Relaxed structures from a DFT study of interstitial H in AlAs (F-43m)

They can include metastable forms, forms that only their symmetry keeps from distorting, and reference structures, such as a clean host or a free molecule. Many lattices were held, and may come from another functional. Learned potentials proposed many of the starting structures, and made any amorphous part.

A supercell with the defect (32 Al, 32 As and 1 H atoms, charge -1), relaxed in r2SCAN:
65
Lattice="0 0 11.3573 0 11.3574 0 -11.3574 0 0" pbc="T T T"
Al -5.676 0.015 0.003
Al -5.381 5.47 0.297
As -9.942 1.43 1.418
As -4.261 1.435 1.418
As -1.375 4.242 1.37
H -4.268 4.561 1.413
As -9.938 7.116 1.419
As -4.252 7.323 1.427
As -7.125 9.963 1.407
As -1.391 9.966 1.432
As -7.155 4.234 1.464
Al -3.111 5.498 2.568
Al -2.843 0.015 2.835
Al -11.352 2.857 2.839
Al -8.548 11.349 2.843
Al -5.7 2.836 2.856
Al -8.539 5.689 2.852
Al -0.052 8.465 2.865
Al -5.703 8.603 2.87
As -1.525 6.985 4.153
As -7.117 1.385 4.273
As -1.421 1.437 4.258
As -4.308 4.242 4.306
As -9.946 4.268 4.276
As -7.1 7.119 4.259
As -9.964 9.913 4.255
As -4.247 9.966 4.288
Al -0.035 5.717 5.643
Al -2.813 8.466 5.627
Al -8.524 2.831 5.68
Al -2.839 2.857 5.685
Al -5.691 5.692 5.699
Al -8.526 8.521 5.695
Al -5.683 11.349 5.708
Al -0.007 11.349 5.672
As -9.937 1.402 7.099
As -4.26 1.43 7.094
As -7.12 4.268 7.098
As -1.401 4.269 7.09
As -9.932 7.083 7.104
As -4.259 7.117 7.098
As -7.087 9.911 7.13
As -1.423 9.913 7.073
Al -11.356 2.831 8.512
Al -5.681 2.853 8.503
Al -2.827 5.689 8.497
Al -11.341 8.521 8.51
Al -8.509 11.346 8.527
Al -2.836 11.349 8.488
Al -8.472 5.71 8.564
Al -5.702 8.458 8.58
As -7.1 1.438 9.936
As -1.405 1.385 9.919
As -4.215 4.234 9.88
As -9.938 4.268 9.917
As -1.42 7.119 9.936
As -9.906 9.911 9.949
As -4.272 9.964 9.911
As -6.976 6.965 10.06
Al -2.824 2.836 11.335
Al -11.338 5.693 11.346
Al -8.456 8.458 11.334
Al -2.809 8.604 11.333
Al -8.532 2.853 11.355
Al -11.328 11.349 11.353

A supercell with the defect (32 Al, 32 As and 1 H atoms, charge -1), relaxed in HSE06:
65
Lattice="0 0 11.3573 0 11.3574 0 -11.3574 0 0" pbc="T T T"
Al -5.676 0.013 0.003
Al -5.383 5.464 0.295
As -9.944 1.427 1.418
As -4.262 1.435 1.416
As -1.372 4.246 1.374
H -4.268 4.527 1.413
As -9.938 7.12 1.419
As -4.252 7.311 1.427
As -7.125 9.962 1.406
As -1.392 9.965 1.431
As -7.16 4.236 1.461
Al -3.099 5.502 2.579
Al -2.844 0.016 2.834
Al -5.692 2.848 2.847
Al -11.351 2.855 2.84
Al -8.545 11.351 2.844
Al -8.541 5.691 2.851
Al -0.051 8.469 2.867
Al -5.703 8.6 2.869
As -1.524 6.988 4.155
As -7.111 1.392 4.268
As -1.421 1.437 4.258
As -4.304 4.245 4.307
As -9.947 4.269 4.276
As -7.101 7.118 4.259
As -9.962 9.914 4.255
As -4.248 9.965 4.286
Al -0.035 5.717 5.644
Al -2.812 8.469 5.628
Al -8.523 2.831 5.677
Al -2.838 2.855 5.686
Al -5.69 5.694 5.701
Al -8.526 8.52 5.695
Al -5.685 11.35 5.705
Al -0.006 11.35 5.673
As -9.937 1.405 7.099
As -4.26 1.427 7.092
As -7.121 4.268 7.098
As -1.4 4.268 7.09
As -9.932 7.083 7.104
As -4.259 7.121 7.098
As -7.088 9.911 7.129
As -1.423 9.915 7.074
Al -0.001 2.83 8.515
Al -5.682 2.85 8.5
Al -2.827 5.691 8.494
Al -11.341 8.521 8.51
Al -8.51 11.346 8.526
Al -2.835 11.351 8.491
Al -8.472 5.711 8.565
Al -5.705 8.458 8.581
As -7.1 1.437 9.936
As -1.412 1.392 9.925
As -4.218 4.236 9.875
As -9.938 4.268 9.916
As -1.42 7.118 9.935
As -9.907 9.911 9.948
As -4.273 9.962 9.911
As -6.974 6.963 10.062
Al -2.833 2.848 11.344
Al -11.336 5.694 11.346
Al -8.455 8.458 11.331
Al -2.81 8.6 11.333
Al -8.536 2.85 11.354
Al -11.332 11.35 11.351

A supercell with the defect (32 Al, 32 As and 1 H atoms, charge -1), relaxed in PBEsol:
65
Lattice="0 0 11.3573 0 11.3574 0 -11.3574 0 0" pbc="T T T"
Al -5.677 0.015 0.001
Al -5.381 5.456 0.297
As -9.946 1.428 1.419
As -4.265 1.438 1.414
As -1.371 4.253 1.375
H -4.266 4.498 1.412
As -9.938 7.125 1.419
As -4.251 7.313 1.428
As -7.128 9.963 1.402
As -1.391 9.965 1.433
As -7.168 4.237 1.459
Al -3.088 5.513 2.591
Al -2.848 0.017 2.831
Al -11.351 2.858 2.841
Al -5.69 2.857 2.842
Al -8.548 11.35 2.843
Al -8.546 5.692 2.853
Al -0.053 8.467 2.869
Al -5.707 8.604 2.871
As -1.529 6.979 4.151
As -7.108 1.391 4.261
As -1.424 1.438 4.255
As -9.947 4.268 4.281
As -4.304 4.252 4.308
As -7.102 7.119 4.258
As -9.964 9.913 4.255
As -4.246 9.965 4.287
Al -0.03 5.721 5.648
Al -2.81 8.468 5.626
Al -8.521 2.825 5.675
Al -2.837 2.858 5.686
Al -5.692 5.697 5.704
Al -8.525 8.523 5.697
Al -5.685 11.349 5.705
Al -0.008 11.351 5.67
As -9.938 1.402 7.099
As -4.26 1.428 7.09
As -7.125 4.269 7.094
As -1.396 4.269 7.09
As -9.926 7.082 7.11
As -4.26 7.125 7.098
As -7.084 9.909 7.132
As -1.423 9.913 7.072
Al -5.685 2.85 8.494
Al -0.004 2.824 8.517
Al -2.825 5.692 8.49
Al -11.339 8.523 8.511
Al -8.51 11.344 8.525
Al -2.836 11.35 8.488
Al -8.466 5.712 8.57
Al -5.707 8.452 8.587
As -7.102 1.439 9.934
As -1.419 1.392 9.93
As -4.22 4.237 9.867
As -9.941 4.269 9.912
As -1.42 7.119 9.934
As -4.276 9.963 9.909
As -9.903 9.909 9.952
As -6.957 6.944 10.079
Al -2.838 2.858 11.348
Al -11.333 5.697 11.344
Al -8.449 8.452 11.328
Al -2.808 8.604 11.33
Al -8.541 2.85 11.352
Al -11.331 11.349 11.35

A supercell with the defect (32 Al, 32 As and 1 H atoms, charge -1), relaxed in RPBE:
65
Lattice="0 0 11.3573 0 11.3574 0 -11.3574 0 0" pbc="T T T"
Al -5.677 0.016 0.002
Al -5.376 5.456 0.302
As -9.945 1.428 1.419
As -4.264 1.438 1.415
As -1.367 4.247 1.374
H -4.265 4.513 1.412
As -9.938 7.125 1.419
As -4.251 7.319 1.427
As -7.129 9.964 1.402
As -1.39 9.966 1.434
As -7.168 4.238 1.46
Al -3.098 5.504 2.581
Al -2.846 0.018 2.832
Al -11.349 2.857 2.843
Al -5.695 2.851 2.846
Al -8.549 11.349 2.844
Al -8.545 5.694 2.853
Al -0.056 8.465 2.87
Al -5.708 8.607 2.871
As -1.534 6.973 4.145
As -7.11 1.388 4.267
As -1.422 1.438 4.257
As -4.305 4.247 4.311
As -9.946 4.27 4.282
As -7.101 7.12 4.258
As -9.966 9.91 4.256
As -4.245 9.966 4.288
Al -0.033 5.724 5.646
Al -2.809 8.465 5.623
Al -8.522 2.827 5.676
Al -2.836 2.858 5.688
Al -5.692 5.697 5.703
Al -8.525 8.523 5.697
Al -5.685 11.348 5.707
Al -0.008 11.351 5.671
As -9.938 1.402 7.099
As -4.26 1.428 7.091
As -7.126 4.27 7.095
As -1.396 4.27 7.09
As -9.927 7.083 7.109
As -4.26 7.126 7.098
As -7.085 9.908 7.134
As -1.422 9.911 7.071
Al -0.003 2.827 8.515
Al -5.686 2.851 8.494
Al -2.826 5.694 8.49
Al -11.339 8.523 8.511
Al -8.51 11.346 8.526
Al -2.834 11.349 8.487
Al -8.466 5.715 8.57
Al -5.71 8.451 8.588
As -7.102 1.44 9.935
As -1.414 1.389 9.927
As -4.219 4.237 9.866
As -9.941 4.27 9.911
As -1.421 7.119 9.935
As -4.277 9.964 9.907
As -9.902 9.908 9.951
As -6.955 6.942 10.081
Al -2.834 2.853 11.342
Al -11.333 5.697 11.344
Al -8.448 8.451 11.326
Al -2.807 8.607 11.328
Al -8.541 2.851 11.35
Al -11.329 11.349 11.351
